Relaxed point defects in CdMg2S3 (Cmc21)

Each is one defect in a periodic cell, named by the atoms that it adds and removes. Nearby atoms may have rearranged, and its site needn't be the most stable one. Unless it was free, the lattice is the bulk crystal's, which may come from another functional.

One S vacancy (Cd12Mg24S35), relaxed in r2SCAN:
71
Lattice="12.2023 0 0 0 0 -13.1437 -18.3035 10.5665 19.7155" pbc="T T T"
Mg 4.034 1.157 -9.879
Mg 8.168 1.157 -9.879
Cd 0 1.091 -9.219
S 4.022 1.104 -7.413
S 8.18 1.104 -7.413
Mg -2.119 2.337 -6.595
Mg 2.119 2.337 -6.595
Cd 6.101 2.321 -6.551
S -2.066 2.365 -4.161
S 2.066 2.365 -4.161
S 6.101 2.279 -3.997
Mg 4.034 1.167 -3.272
Mg 8.168 1.167 -3.272
Cd -6.101 4.737 -3.293
Mg -2.055 4.665 -3.262
Mg 2.055 4.665 -3.262
Cd 0 1.147 -3.241
S 3.976 1.15 -0.808
S 8.227 1.15 -0.808
S -2.123 4.637 -0.796
S 2.123 4.637 -0.796
S 0 1.246 -0.716
S -6.101 4.771 -0.738
Cd 6.101 2.327 -0.015
Cd 0 5.821 -0.014
Mg -8.128 5.934 -0.002
Mg -4.075 5.934 -0.002
Mg -2.024 2.342 0.119
Mg 2.024 2.342 0.119
S 6.101 2.271 2.548
S 0 5.794 2.549
S -8.205 5.906 2.46
S -3.997 5.906 2.46
S -1.985 2.309 2.595
S 1.985 2.309 2.595
Mg -8.104 8.243 3.223
Mg -4.098 8.243 3.223
Cd -6.101 4.716 3.27
Mg -2.043 4.658 3.279
Mg 2.043 4.658 3.279
Cd -12.202 8.228 3.281
S -2.071 4.627 5.748
S 2.071 4.627 5.748
S -8.168 8.184 5.701
S -4.035 8.184 5.701
S -6.101 4.75 5.838
S -12.202 8.281 5.842
Mg -8.155 5.882 6.56
Mg -4.048 5.882 6.56
Cd 0 5.858 6.608
Mg -14.273 9.392 6.554
Mg -10.131 9.392 6.554
Cd -6.101 9.384 6.64
S -8.212 5.905 9.022
S -3.991 5.905 9.022
S -14.303 9.415 9.011
S -10.101 9.415 9.011
S 0 5.786 9.157
S -6.101 9.361 9.178
Cd -12.202 8.246 9.851
Mg -8.141 8.212 9.88
Mg -4.061 8.212 9.88
S -8.131 8.254 12.329
S -4.072 8.254 12.329
S -12.202 8.266 12.411
Cd -6.101 9.903 12.856
Mg -14.265 9.362 13.147
Mg -10.14 9.362 13.147
S -6.101 9.387 15.492
S -14.295 9.434 15.605
S -10.11 9.434 15.605
